Relaxed structures from a DFT study of a regular O atom near the interface of amorphous SiO2 on amorphous InGaZnO4

They can include metastable forms and reference structures, such as a clean host or a free molecule. Learned potentials proposed many of the starting structures, and made any amorphous part.

A reaction's end (Ga20HIn20O150Si35Zn20, charge +1), relaxed in r2SCAN:
246
Lattice="11 0 0 0 11 0 0 0 26.3236" pbc="T T T"
Si 9.325 10.037 0.121
O 4.798 10.248 0.062
O 7.624 9.857 0.209
O 6.784 1.837 0.371
O 9.703 0.505 0.531
O 4.682 3.631 0.519
O 1.619 7.443 0.545
Zn 0.515 5.729 0.559
Ga 6.331 0.123 0.75
Zn 8.872 2.151 0.662
O 2.171 2.52 0.737
In 5.356 5.643 0.818
O 2.133 10.413 0.822
O 9.593 5.972 0.93
O 10.091 8.995 1.134
O 6.716 7.321 1.294
Ga 0.979 8.741 1.9
Zn 2.936 3.886 2.048
In 8.914 7.489 2.021
H 6.334 7.67 2.121
In 1.882 1.013 2.2
O 9.022 3.245 2.228
O 1.05 4.741 2.227
O 6.062 10.767 2.498
O 4.317 5.371 2.62
Zn 4.558 9.439 2.734
Ga 10.672 3.621 2.898
O 2.69 8.473 2.859
O 10.925 7.475 3.103
O 0.731 10.256 3.142
O 6.009 2.835 3.154
O 0.425 2.01 3.319
O 3.485 10.964 3.327
O 3.127 2.546 3.47
Zn 7.864 2.474 3.537
Zn 3.661 6.972 3.701
O 8.189 8.54 3.657
Ga 5.574 4.508 3.776
O 7.033 5.625 3.931
Zn 7.386 10.267 3.916
In 5.036 1.215 4.017
Zn 0.772 5.91 3.985
O 5.193 8.151 4.101
Ga 2.225 9.887 4.199
O 8.548 0.798 4.293
O 10.353 4.531 4.531
In 10.647 0.617 4.682
O 2.445 6.133 4.913
Zn 6.84 7.391 4.916
In 9.963 8.216 4.856
Ga 2.581 2.221 5.21
O 6.068 10.814 5.252
O 1.781 0.559 5.404
O 4.784 4.586 5.435
In 8.388 4.94 5.429
O 7.302 3.13 5.567
O 2.759 9.001 5.694
O 10.72 9.834 5.792
O 4.293 1.914 5.93
O 8.606 6.971 5.866
Zn 4.976 9.285 5.965
O 0.227 6.983 6.084
O 10.152 1.863 6.336
O 1.884 3.582 6.281
Ga 3.184 4.995 6.283
In 7.985 1.273 6.423
Zn 10.892 3.664 6.377
Ga 1.929 7.543 6.509
Ga 5.634 3.493 6.733
O 6.202 7.932 6.902
O 9.468 4.778 7.298
O 8.229 10.43 7.318
In 2.016 10.49 7.278
O 3.06 6.409 7.432
Ga 10.043 6.617 7.519
O 6.162 1.809 7.622
O 6.625 4.908 7.619
O 4.242 10.143 7.605
Ga 4.522 0.959 7.684
Zn 10.083 9.805 7.664
O 4.029 3.921 7.9
Ga 7.528 8.814 7.852
O 1.563 8.61 8.136
O 2.753 1.291 8.172
Zn 5.647 6.597 8.349
O 9.229 8.108 8.276
Zn 10.39 1.662 8.394
O 8.511 2.22 8.461
Ga 2.413 3.056 8.455
O 0.339 10.994 8.49
Ga 7.966 4.031 8.616
O 0.569 3.264 8.742
O 0.395 6.142 8.768
Ga 6.8 1.482 9.442
In 2.294 6.982 9.397
O 4.361 7.639 9.479
O 6.86 9.135 9.553
O 5.02 0.73 9.698
Ga 10.783 4.679 9.673
In 4.77 9.617 9.766
O 6.629 3.317 9.92
Zn 4.844 4.122 9.859
O 8.949 4.926 9.919
Zn 0.925 9.679 10.023
O 3.134 3.051 10.244
O 6.273 6.106 10.407
O 3.477 5.573 10.571
O 2.838 10.133 10.734
O 7.67 0.704 10.855
In 8.356 9.629 10.912
O 10.297 10.355 10.855
In 3.137 1.142 10.983
O 1.378 8.019 11.073
Ga 7.92 5.859 11.212
O 0.534 4.991 11.328
Ga 4.776 6.741 11.315
O 9.765 2.542 11.405
Zn 2.362 4.284 11.528
O 8.95 7.323 11.649
Ga 10.563 0.919 11.833
In 7.739 2.663 11.834
O 1.264 1.62 11.957
O 4.764 8.522 12.017
O 5.698 2.515 12.331
In 0.135 6.929 12.349
Zn 10.564 3.859 12.615
O 7.599 4.658 12.575
In 2.692 8.95 12.728
O 7.572 9.488 12.833
O 3.594 1.118 13.055
O 4.563 5.737 13.063
O 9.912 0.077 13.411
O 2.182 6.884 13.375
Si 5.101 1.547 13.526
O 2.449 4.184 13.454
Ga 5.748 9.21 13.521
O 5.923 0.144 13.647
O 10.223 5.524 13.638
Zn 8.504 7.903 13.552
O 10.398 8.413 13.688
O 1.359 10.187 13.74
Zn 7.901 0.21 13.754
In 5.948 4.235 13.889
Si 3.109 5.64 13.886
In 1.89 2.046 13.986
O 8.204 2.116 14.003
O 10.844 2.703 14.135
Si 10.827 9.909 14.14
O 6.618 7.751 14.373
O 4.062 9.224 14.492
O 5.095 2.546 14.769
Si 9.451 2.57 14.97
Si 9.742 5.476 15.183
O 8.636 6.672 15.395
O 9.07 4.049 15.522
O 6.347 5.304 15.533
O 3.412 5.661 15.473
Si 6.98 6.742 15.607
O 10.373 10.053 15.706
O 2.093 2.041 15.964
O 0.017 5.706 16.132
Si 4.03 9.699 16.064
O 9.705 1.573 16.212
O 5.369 10.585 16.255
O 7.89 10.774 16.433
O 2.724 10.537 16.487
Si 9.494 0.03 16.646
O 4.387 3.74 17.038
Si 3.577 5.114 16.996
O 6.621 7.428 17.021
Si 2.452 1.021 17.129
O 4.181 8.461 17.079
Si 6.502 0.182 17.215
O 6.303 1.78 17.369
O 2.079 4.934 17.609
Si 0.575 5.524 17.625
Si 4.956 2.528 17.91
Si 5.228 7.503 17.851
O 3.776 1.423 17.997
O 4.433 6.109 17.954
O 1.245 0.96 18.207
O 9.896 10.8 18.185
O 0.597 7.013 18.268
O 10.582 4.58 18.502
O 6.463 10.524 18.696
Si 10.901 0.743 19.049
O 10.059 2.105 19.313
O 5.706 8.068 19.302
O 5.362 3.104 19.382
O 2.629 8.113 19.609
Si 1.176 7.4 19.709
Si 10.343 3.616 19.776
Si 5.877 9.589 19.868
O 3.131 4.036 20.408
O 4.372 9.972 20.354
O 0.27 0.059 20.461
O 0.181 8.423 20.47
Si 4.713 3.868 20.627
O 1.347 6.054 20.581
O 0.665 3.537 20.693
O 9.142 4.187 20.741
O 5.278 5.378 20.843
Si 3.351 8.837 20.873
Si 1.791 4.596 21.081
O 6.78 9.712 21.199
Si 0.619 9.743 21.311
O 2.19 9.6 21.704
O 4.065 7.667 21.769
O 4.972 3.03 21.989
Si 5.03 6.404 22.063
Si 8.844 3.973 22.313
O 6.502 6.936 22.441
O 7.555 3.041 22.524
O 6.093 0.815 22.719
O 1.953 4.721 22.684
O 10.838 9.802 22.708
Si 6.771 10.348 22.702
Si 6.12 2.402 22.923
O 8.911 8.011 22.914
O 10.172 3.401 23.029
O 8.34 10.591 23.07
O 8.54 5.387 23.164
O 4.413 5.548 23.331
Si 7.84 6.882 23.29
Si 9.448 9.476 23.406
O 6.075 9.389 23.784
Si 2.963 5.032 23.883
O 5.789 2.771 24.472
Si 10.621 3.385 24.589
O 0.79 2.295 24.817
O 3.007 3.67 24.776
O 2.434 6.304 24.761
O 7.52 6.946 24.904
O 9.714 9.461 24.991
O 2.886 9.053 25.094
O 3.052 0.906 25.165
O 10.971 4.88 25.165
Si 2.293 2.353 25.442
O 9.2 3.117 25.367
In 8.738 5.215 25.579
In 6.153 8.49 25.584
Si 2.801 7.546 25.726
Si 3.189 10.451 25.912
Si 5.988 3.121 26.028
O 6.889 4.499 26.222
O 4.388 7.275 26.206

A reaction's end (Ga20HIn20O150Si35Zn20, charge +1), relaxed in r2SCAN:
246
Lattice="11 0 0 0 11 0 0 0 26.3236" pbc="T T T"
O 7.629 10.115 0.103
Si 9.314 10.119 0.124
O 6.717 1.988 0.384
O 1.095 7.569 0.369
O 9.825 0.566 0.482
O 4.622 3.815 0.517
Zn 8.851 2.154 0.619
Zn 0.31 5.7 0.641
O 3.684 7.312 0.623
Ga 6.249 0.259 0.686
O 2.209 2.475 0.705
O 2.182 10.443 0.758
In 5.341 5.821 0.956
O 9.398 5.997 0.974
O 6.498 7.551 1.045
O 9.807 9.035 1.252
H 3.302 7.699 1.508
Zn 2.99 3.82 1.976
In 8.503 7.48 1.988
Ga 0.622 8.589 1.955
In 1.897 0.925 2.162
O 9.018 3.197 2.225
O 1.016 4.704 2.21
O 6.211 10.923 2.458
O 4.295 5.301 2.699
O 2.442 8.136 2.742
Ga 10.676 3.545 2.89
O 10.692 7.358 3.115
Zn 5.111 9.445 3.105
O 0.727 10.144 3.113
O 5.991 2.812 3.19
O 3.569 10.719 3.209
O 0.423 1.924 3.261
O 3.121 2.413 3.429
Zn 7.841 2.44 3.514
Zn 3.576 6.844 3.744
O 8.039 8.524 3.727
Ga 5.592 4.486 3.805
O 7.061 5.61 3.867
In 4.964 1.176 3.963
Zn 0.706 5.879 3.965
Ga 2.303 9.617 3.973
Zn 7.485 10.337 3.979
O 5.067 7.955 4.252
O 8.576 0.841 4.38
O 10.363 4.441 4.539
In 10.71 0.58 4.693
In 9.863 8.183 4.856
O 2.349 6.049 4.959
Zn 6.787 7.326 4.976
O 5.86 10.567 5.04
Ga 2.586 2.182 5.213
O 1.8 0.535 5.36
In 8.425 4.913 5.385
O 4.8 4.592 5.463
O 7.31 3.141 5.592
O 2.685 8.934 5.622
O 10.65 9.801 5.776
O 4.319 1.891 5.909
O 8.549 6.922 5.899
Zn 4.861 9.149 6.027
O 0.155 6.972 6.084
O 1.903 3.54 6.292
Ga 3.185 4.964 6.311
O 10.234 1.84 6.373
Zn 10.917 3.662 6.41
In 8.107 1.36 6.498
Ga 1.868 7.494 6.499
Ga 5.649 3.475 6.745
O 6.179 7.901 6.961
In 1.984 10.464 7.2
O 9.461 4.758 7.303
O 8.181 10.429 7.251
O 3.033 6.393 7.435
Ga 9.998 6.611 7.532
O 6.177 1.762 7.611
Zn 10.043 9.806 7.646
O 4.201 10.116 7.604
Ga 4.512 0.931 7.662
O 6.611 4.887 7.659
O 4.034 3.891 7.905
Ga 7.494 8.834 7.865
O 2.736 1.265 8.134
O 1.56 8.599 8.11
O 9.194 8.117 8.279
Zn 10.436 1.657 8.449
Zn 5.674 6.574 8.398
O 8.544 2.227 8.492
Ga 2.42 3.025 8.454
O 0.329 10.96 8.475
Ga 7.973 4.035 8.629
O 0.581 3.271 8.755
O 0.374 6.156 8.77
In 2.292 6.98 9.391
Ga 6.769 1.472 9.45
O 4.355 7.633 9.495
O 6.849 9.178 9.566
O 4.993 0.727 9.688
Ga 10.788 4.689 9.679
In 4.748 9.613 9.773
O 6.626 3.305 9.923
Zn 4.838 4.107 9.861
O 8.953 4.929 9.933
Zn 0.921 9.677 10.004
O 3.129 3.035 10.246
O 6.288 6.123 10.422
O 3.488 5.559 10.57
O 2.831 10.133 10.753
O 7.657 0.711 10.856
In 8.357 9.647 10.925
O 10.302 10.37 10.862
In 3.136 1.137 11.006
O 1.377 8.021 11.063
Ga 7.931 5.868 11.227
O 0.542 4.996 11.333
Ga 4.776 6.742 11.321
O 9.769 2.54 11.413
Zn 2.367 4.28 11.532
O 8.958 7.333 11.659
In 7.74 2.661 11.837
Ga 10.573 0.923 11.856
O 1.27 1.632 11.974
O 4.771 8.528 12.021
O 5.699 2.529 12.338
In 0.142 6.939 12.35
Zn 10.56 3.869 12.614
O 7.612 4.658 12.582
In 2.699 8.958 12.732
O 7.586 9.502 12.85
O 3.598 1.131 13.074
O 4.576 5.748 13.067
O 9.919 0.083 13.43
O 2.195 6.895 13.37
Si 5.109 1.559 13.535
O 2.463 4.197 13.461
Ga 5.76 9.219 13.52
O 5.933 0.158 13.641
O 10.237 5.534 13.643
Zn 8.515 7.915 13.562
O 10.411 8.419 13.7
O 1.368 10.193 13.748
Zn 7.908 0.219 13.797
In 5.962 4.246 13.901
Si 3.123 5.655 13.889
In 1.9 2.071 14.002
O 8.215 2.131 14.019
O 10.853 2.718 14.136
Si 10.839 9.915 14.155
O 6.625 7.76 14.379
O 4.079 9.234 14.495
O 5.108 2.557 14.78
Si 9.466 2.587 14.979
Si 9.761 5.495 15.19
O 8.648 6.686 15.394
O 9.094 4.068 15.537
O 6.361 5.317 15.544
O 3.429 5.691 15.476
Si 6.994 6.756 15.614
O 10.387 10.063 15.722
O 2.088 2.06 15.982
O 0.034 5.745 16.136
Si 4.056 9.724 16.062
O 9.735 1.592 16.219
O 5.385 10.628 16.238
O 7.905 10.813 16.42
O 2.745 10.556 16.477
Si 9.512 0.051 16.654
O 4.389 3.773 17.046
Si 3.597 5.156 17.004
O 6.653 7.446 17.031
Si 2.468 1.032 17.133
O 4.223 8.502 17.092
Si 6.515 0.224 17.204
O 6.316 1.821 17.37
O 2.098 4.997 17.619
Si 0.592 5.579 17.632
Si 4.963 2.559 17.915
Si 5.264 7.538 17.865
O 3.794 1.443 17.992
O 4.461 6.147 17.96
O 1.274 0.936 18.222
O 9.903 10.823 18.196
O 0.601 7.072 18.27
O 10.607 4.626 18.506
O 6.478 10.558 18.678
Si 10.922 0.758 19.055
O 10.11 2.139 19.29
O 5.745 8.109 19.315
O 5.354 3.129 19.391
O 2.641 8.178 19.604
Si 1.191 7.457 19.71
Si 10.361 3.649 19.769
Si 5.909 9.638 19.869
O 3.113 4.041 20.424
O 4.405 10.009 20.364
O 0.268 0.096 20.483
O 0.203 8.466 20.499
Si 4.696 3.88 20.641
O 1.377 6.103 20.56
O 0.651 3.605 20.732
O 9.121 4.179 20.7
O 5.25 5.391 20.863
Si 3.371 8.882 20.875
Si 1.795 4.653 21.099
O 6.829 9.82 21.183
Si 0.643 9.789 21.339
O 2.219 9.654 21.709
O 4.069 7.699 21.763
O 4.952 3.034 21.996
Si 5.039 6.443 22.068
Si 8.836 4.001 22.278
O 6.528 6.978 22.367
O 7.533 3.098 22.524
O 1.97 4.839 22.696
Si 6.811 10.405 22.706
O 6.12 0.863 22.808
O 8.954 8.082 22.832
O 10.885 9.857 22.751
Si 6.107 2.459 22.954
O 10.153 3.429 23.018
O 8.574 5.443 23.062
O 8.374 10.635 23.112
Si 7.889 6.935 23.185
O 4.432 5.618 23.37
Si 9.486 9.512 23.426
O 6.104 9.378 23.721
Si 2.981 5.075 23.914
O 5.755 2.894 24.48
Si 10.566 3.427 24.588
O 2.987 3.671 24.738
O 0.742 2.351 24.831
O 7.601 7.005 24.795
O 2.489 6.313 24.866
O 9.716 9.443 25.024
O 3.007 0.91 25.053
O 2.868 9.019 25.096
O 10.892 4.928 25.176
O 9.129 3.161 25.341
Si 2.268 2.35 25.401
In 8.675 5.277 25.542
In 6.391 8.625 25.552
Si 2.469 7.61 25.812
Si 3.203 10.473 25.844
Si 5.931 3.276 26.035
O 6.819 4.648 26.226
O 4.831 10.325 26.235

A reaction's end (Ga20HIn20O150Si35Zn20, charge +1), relaxed in r2SCAN:
246
Lattice="11 0 0 0 11 0 0 0 26.3236" pbc="T T T"
O 6.879 4.542 0.048
Si 9.308 10.071 0.119
O 4.716 10.268 0.092
O 7.61 9.954 0.191
O 6.683 1.885 0.403
O 9.748 0.541 0.478
Zn 0.441 5.77 0.548
O 1.552 7.456 0.536
Zn 8.822 2.141 0.569
O 4.624 3.791 0.555
Ga 6.26 0.143 0.726
O 2.147 2.425 0.67
O 2.067 10.372 0.799
In 5.388 5.801 0.966
O 9.538 6.023 0.983
O 6.608 7.472 1.189
O 9.992 9.025 1.184
Zn 2.982 3.773 1.878
In 8.618 7.563 1.893
Ga 0.946 8.726 1.891
O 1.079 4.687 2.117
In 1.873 0.972 2.166
O 9.077 3.219 2.152
O 6.047 10.773 2.497
Zn 4.582 9.383 2.646
O 4.279 5.229 2.746
Ga 10.719 3.594 2.833
O 2.732 8.5 2.866
O 6.048 2.816 3.148
O 0.006 7.476 3.077
O 0.703 10.263 3.132
O 3.503 10.944 3.327
O 0.498 2.022 3.363
Zn 7.901 2.446 3.42
O 3.163 2.519 3.408
H 3.558 5.513 3.452
O 8.181 8.544 3.682
Zn 0.848 5.896 3.824
Zn 7.428 10.293 3.835
Ga 5.652 4.447 3.859
O 7.035 5.655 3.896
In 5.039 1.207 4.003
O 8.589 0.823 4.212
Ga 2.203 9.932 4.183
O 5.216 8.363 4.341
Zn 3.535 7.482 4.361
O 10.407 4.528 4.463
O 2.639 5.833 4.566
In 10.639 0.609 4.664
In 9.998 8.183 4.76
Zn 6.871 7.41 4.904
Ga 2.555 2.212 5.128
In 8.465 4.93 5.327
O 6.265 10.982 5.294
O 1.766 0.531 5.404
O 4.837 4.595 5.493
O 7.305 3.196 5.568
O 2.586 8.89 5.642
O 8.651 6.941 5.839
O 10.605 9.824 5.782
O 4.233 1.864 5.897
O 0.243 6.929 6.028
Zn 5.234 9.44 6.045
O 1.884 3.561 6.236
Ga 3.167 4.979 6.235
In 7.93 1.27 6.346
O 10.124 1.869 6.306
Zn 10.904 3.659 6.316
Ga 1.737 7.654 6.723
Ga 5.689 3.58 6.803
O 6.294 7.972 6.969
O 9.483 4.766 7.271
O 2.945 6.427 7.322
In 2.026 10.564 7.294
Ga 9.99 6.613 7.447
O 4.226 10.182 7.529
O 8.175 10.552 7.519
O 6.143 1.887 7.607
Ga 4.523 1.007 7.661
O 6.644 4.962 7.706
Zn 10.05 9.893 7.655
O 4.01 3.973 7.904
Ga 7.579 8.857 7.939
O 2.774 1.316 8.237
O 9.28 8.14 8.244
O 1.597 8.704 8.255
Zn 10.382 1.709 8.357
O 8.51 2.244 8.445
Zn 5.76 6.644 8.43
O 0.339 0.046 8.474
Ga 2.428 3.088 8.473
Ga 8.003 4.048 8.624
O 0.59 3.302 8.738
O 0.404 6.21 8.728
Ga 6.86 1.475 9.402
In 2.33 6.958 9.432
O 4.368 7.64 9.45
Ga 10.81 4.739 9.64
O 6.875 9.063 9.64
O 5.072 0.705 9.653
In 4.788 9.613 9.775
O 6.659 3.308 9.932
Zn 4.883 4.125 9.881
O 8.977 4.968 9.912
Zn 0.938 9.685 10.041
O 3.173 3.069 10.261
O 6.287 6.11 10.452
O 3.5 5.581 10.6
O 2.867 10.141 10.738
O 7.685 0.7 10.852
O 10.318 10.362 10.852
In 3.155 1.15 10.969
In 8.375 9.643 10.966
O 1.414 8.019 11.092
Ga 7.947 5.861 11.237
O 0.558 5.011 11.308
O 9.767 2.549 11.4
Ga 4.796 6.732 11.37
Zn 2.375 4.279 11.549
O 8.968 7.329 11.673
Ga 10.576 0.933 11.825
In 7.739 2.649 11.835
O 1.279 1.636 11.942
O 4.778 8.519 12.03
O 5.702 2.52 12.343
In 0.161 6.934 12.361
Zn 10.569 3.867 12.594
O 7.623 4.647 12.586
In 2.71 8.958 12.75
O 7.596 9.491 12.887
O 3.599 1.119 13.049
O 4.582 5.728 13.091
O 9.921 0.085 13.398
O 2.207 6.886 13.394
Si 5.103 1.546 13.532
O 2.456 4.188 13.471
Ga 5.765 9.207 13.544
O 5.927 0.145 13.649
O 10.242 5.523 13.633
Zn 8.527 7.896 13.582
O 10.425 8.422 13.685
O 1.371 10.21 13.741
Zn 7.905 0.215 13.807
In 5.977 4.222 13.915
Si 3.124 5.638 13.911
In 1.895 2.038 13.986
O 8.209 2.121 14.015
O 10.851 2.705 14.119
Si 10.837 9.922 14.134
O 6.62 7.737 14.391
O 4.079 9.222 14.508
O 5.096 2.54 14.78
Si 9.468 2.572 14.969
Si 9.765 5.476 15.181
O 8.653 6.671 15.392
O 9.092 4.052 15.523
O 3.432 5.664 15.496
O 6.373 5.293 15.557
Si 6.995 6.736 15.627
O 10.361 10.054 15.693
O 2.095 2.028 15.963
O 0.044 5.712 16.121
Si 4.048 9.698 16.083
O 9.723 1.571 16.207
O 5.38 10.595 16.27
O 7.889 10.792 16.446
O 2.734 10.526 16.491
Si 9.498 0.03 16.647
Si 3.591 5.128 17.025
O 6.649 7.422 17.044
Si 2.457 1.011 17.132
O 4.387 3.746 17.067
O 4.213 8.464 17.098
Si 6.503 0.193 17.243
O 6.303 1.791 17.395
O 2.088 4.968 17.632
Si 0.572 5.528 17.627
Si 4.952 2.53 17.94
Si 5.258 7.51 17.881
O 3.777 1.418 18
O 4.458 6.118 17.978
O 1.251 0.94 18.207
O 9.908 10.774 18.177
O 0.546 7.011 18.283
O 10.578 4.556 18.467
O 6.458 10.537 18.725
Si 10.905 0.724 19.043
O 10.055 2.082 19.275
O 5.73 8.085 19.33
O 5.34 3.088 19.42
O 2.581 8.113 19.605
Si 10.325 3.594 19.742
Si 1.131 7.396 19.724
Si 5.853 9.613 19.903
O 4.324 9.968 20.329
O 3.109 4.035 20.424
O 0.262 0.052 20.46
O 0.142 8.416 20.495
O 1.314 6.046 20.584
O 0.64 3.527 20.669
Si 4.687 3.855 20.664
O 9.097 4.142 20.677
O 5.264 5.361 20.873
Si 3.312 8.833 20.867
Si 1.756 4.586 21.085
Si 0.588 9.741 21.329
O 6.7 9.783 21.265
O 2.159 9.59 21.714
O 4.029 7.661 21.751
O 4.927 3.011 22.026
Si 4.995 6.406 22.076
Si 8.798 3.973 22.256
O 7.512 3.039 22.503
O 6.453 6.968 22.45
O 1.902 4.701 22.688
O 10.801 9.832 22.718
Si 6.723 10.369 22.794
O 6.048 0.839 22.893
O 8.88 8.039 22.872
Si 6.086 2.439 22.988
O 10.13 3.411 22.978
O 8.517 5.404 23.035
O 8.302 10.605 23.124
Si 7.833 6.88 23.238
O 4.354 5.554 23.334
Si 9.415 9.482 23.421
Si 2.916 5.009 23.889
O 6.051 9.377 23.862
O 5.778 2.921 24.515
Si 10.538 3.408 24.547
O 2.966 3.616 24.746
O 0.701 2.309 24.784
O 2.356 6.259 24.779
O 7.557 6.911 24.853
O 9.693 9.432 25.006
O 2.949 0.842 25.085
O 2.829 9.02 25.069
O 10.876 4.892 25.159
O 9.098 3.14 25.295
Si 2.217 2.298 25.369
In 8.692 5.244 25.624
In 6.171 8.434 25.642
Si 2.746 7.519 25.721
Si 3.124 10.415 25.882
Si 5.937 3.222 26.09
O 4.3 7.249 26.212

A reaction's end (Ga20HIn20O150Si35Zn20, charge +1), relaxed in HSE06:
246
Lattice="11 0 0 0 11 0 0 0 26.3236" pbc="T T T"
O 7.625 10.103 0.104
Si 9.309 10.116 0.099
O 9.813 0.563 0.434
O 6.705 1.981 0.373
O 1.101 7.575 0.373
O 4.629 3.816 0.506
Zn 8.845 2.152 0.59
Zn 0.29 5.713 0.638
O 3.683 7.303 0.607
Ga 6.236 0.25 0.672
O 2.21 2.469 0.701
O 2.201 10.463 0.759
In 5.342 5.806 0.949
O 9.377 6.012 0.968
O 6.508 7.522 0.993
O 9.814 9.043 1.228
H 3.312 7.685 1.48
In 8.501 7.514 1.948
Zn 2.985 3.81 1.978
Ga 0.629 8.594 1.957
In 1.894 0.924 2.163
O 9.021 3.172 2.213
O 0.995 4.696 2.202
O 6.19 10.92 2.442
O 4.303 5.297 2.691
O 2.44 8.144 2.748
Ga 10.668 3.533 2.886
O 10.695 7.365 3.105
Zn 5.085 9.463 3.141
O 0.727 10.147 3.1
O 5.975 2.801 3.219
O 3.544 10.732 3.232
O 0.41 1.91 3.252
O 3.101 2.406 3.434
Zn 7.83 2.442 3.5
Zn 3.565 6.842 3.739
O 8.037 8.528 3.689
Ga 5.575 4.477 3.821
O 7.043 5.584 3.884
Zn 0.7 5.873 3.949
In 4.946 1.173 3.967
Ga 2.284 9.615 3.978
Zn 7.482 10.349 3.953
O 5.056 7.947 4.262
O 8.558 0.854 4.389
O 10.348 4.437 4.527
In 10.693 0.589 4.691
In 9.847 8.167 4.831
O 2.337 6.051 4.959
Zn 6.783 7.323 4.952
O 5.839 10.546 5.003
Ga 2.571 2.166 5.219
O 1.764 0.531 5.377
In 8.426 4.918 5.377
O 4.776 4.575 5.474
O 7.307 3.162 5.614
O 2.662 8.94 5.628
O 10.583 9.805 5.728
O 4.298 1.866 5.899
O 8.537 6.921 5.864
Zn 4.861 9.146 6.036
O 0.142 6.994 6.085
O 1.891 3.536 6.275
Ga 3.159 4.958 6.311
O 10.22 1.847 6.368
Zn 10.907 3.667 6.403
In 8.103 1.386 6.5
Ga 1.855 7.498 6.503
Ga 5.646 3.497 6.761
O 6.189 7.923 6.98
In 1.98 10.467 7.211
O 9.453 4.782 7.296
O 8.161 10.472 7.275
O 2.992 6.379 7.44
Ga 9.996 6.624 7.53
O 6.155 1.783 7.61
Zn 10.027 9.821 7.605
O 4.194 10.128 7.603
Ga 4.496 0.944 7.652
O 6.593 4.894 7.686
O 4.01 3.878 7.908
Ga 7.491 8.87 7.873
O 2.723 1.266 8.12
O 1.569 8.607 8.114
O 9.183 8.132 8.245
Zn 10.43 1.662 8.443
Zn 5.703 6.605 8.425
O 8.53 2.245 8.483
Ga 2.409 3.013 8.47
O 0.314 10.952 8.466
Ga 7.965 4.043 8.632
O 0.576 3.281 8.756
O 0.363 6.175 8.779
Ga 6.739 1.497 9.445
In 2.291 6.992 9.391
O 4.346 7.648 9.506
O 6.844 9.204 9.575
O 4.978 0.73 9.683
Ga 10.787 4.703 9.676
Zn 4.817 4.094 9.849
In 4.732 9.626 9.756
O 6.615 3.317 9.929
O 8.953 4.918 9.935
Zn 0.906 9.676 10.017
O 3.111 3.018 10.258
O 6.306 6.165 10.433
O 3.5 5.563 10.561
O 7.644 0.744 10.835
O 2.837 10.14 10.767
In 8.333 9.718 10.925
O 10.287 10.388 10.873
In 3.14 1.134 11.044
O 1.377 8.012 11.071
Ga 7.941 5.862 11.23
O 0.539 4.994 11.332
Ga 4.78 6.747 11.321
O 9.774 2.519 11.448
Zn 2.369 4.3 11.528
O 8.982 7.3 11.679
In 7.75 2.656 11.841
Ga 10.587 0.915 11.901
O 1.284 1.61 12.016
O 4.76 8.517 12.044
O 5.723 2.518 12.345
In 0.136 6.934 12.355
Zn 10.567 3.862 12.625
O 7.609 4.644 12.572
In 2.704 8.935 12.742
O 7.583 9.51 12.836
O 3.617 1.161 13.095
O 4.582 5.737 13.065
O 2.208 6.884 13.367
O 9.933 0.057 13.457
Si 5.134 1.565 13.546
O 2.477 4.198 13.459
Zn 8.52 7.921 13.547
Ga 5.764 9.218 13.525
O 5.942 0.158 13.659
O 10.258 5.522 13.658
O 10.414 8.401 13.716
Zn 7.917 0.208 13.844
O 1.376 10.144 13.761
In 5.978 4.255 13.897
Si 3.136 5.652 13.89
In 1.924 2.102 14.022
O 8.245 2.12 14.025
O 10.873 2.711 14.149
Si 10.851 9.888 14.176
O 6.66 7.785 14.402
O 4.095 9.239 14.507
O 5.149 2.572 14.779
Si 9.488 2.577 14.988
Si 9.777 5.485 15.2
O 8.666 6.671 15.403
O 9.117 4.055 15.547
O 6.371 5.334 15.525
O 3.438 5.682 15.475
Si 7.021 6.759 15.62
O 10.392 10.042 15.74
O 2.105 2.032 15.991
O 0.044 5.742 16.148
Si 4.079 9.72 16.071
O 9.756 1.576 16.223
O 5.401 10.63 16.254
O 7.917 10.822 16.434
O 2.769 10.541 16.501
Si 9.527 0.042 16.665
Si 3.609 5.158 17.003
O 6.683 7.431 17.043
Si 2.484 1.016 17.147
O 4.391 3.77 17.051
O 4.257 8.492 17.088
Si 6.526 0.228 17.218
O 6.32 1.822 17.387
O 2.113 5.012 17.621
Si 0.603 5.579 17.639
Si 4.967 2.561 17.922
Si 5.29 7.529 17.864
O 3.803 1.443 18.004
O 4.481 6.145 17.952
O 1.293 0.915 18.233
O 9.918 10.815 18.205
O 0.601 7.068 18.282
O 10.627 4.617 18.508
O 6.491 10.559 18.687
Si 10.939 0.746 19.061
O 10.136 2.13 19.285
O 5.764 8.107 19.311
O 5.351 3.137 19.394
O 2.641 8.175 19.608
Si 1.196 7.452 19.718
Si 10.373 3.639 19.763
Si 5.917 9.633 19.867
O 3.112 4.03 20.448
O 4.412 9.999 20.356
O 0.276 0.087 20.49
O 0.213 8.46 20.509
Si 4.695 3.876 20.648
O 1.387 6.098 20.561
O 0.651 3.606 20.737
O 9.121 4.154 20.681
O 5.242 5.386 20.87
Si 3.377 8.879 20.872
Si 1.793 4.65 21.107
O 6.832 9.82 21.178
Si 0.655 9.783 21.343
O 2.23 9.654 21.707
O 4.074 7.699 21.759
O 4.965 3.023 21.992
Si 5.033 6.44 22.07
Si 8.839 3.995 22.259
O 6.52 6.97 22.372
O 7.541 3.093 22.518
O 1.957 4.843 22.701
Si 6.827 10.407 22.696
O 6.136 0.86 22.807
O 8.952 8.081 22.8
O 10.899 9.843 22.756
Si 6.12 2.454 22.949
O 10.152 3.431 23.008
O 8.579 5.443 23.015
O 8.393 10.635 23.082
Si 7.9 6.925 23.157
O 4.415 5.622 23.367
Si 9.488 9.502 23.404
O 6.135 9.382 23.718
Si 2.968 5.083 23.915
O 5.764 2.892 24.47
Si 10.558 3.446 24.577
O 2.975 3.684 24.743
O 0.732 2.374 24.836
O 7.629 6.993 24.766
O 2.478 6.326 24.858
O 2.987 0.917 25.04
O 9.69 9.424 25.004
O 2.855 9.029 25.098
O 10.868 4.944 25.166
O 9.124 3.182 25.327
Si 2.259 2.357 25.399
In 8.667 5.281 25.543
In 6.426 8.612 25.526
Si 2.464 7.619 25.805
Si 3.202 10.485 25.834
Si 5.933 3.273 26.024
O 6.817 4.643 26.216
O 4.827 10.337 26.203
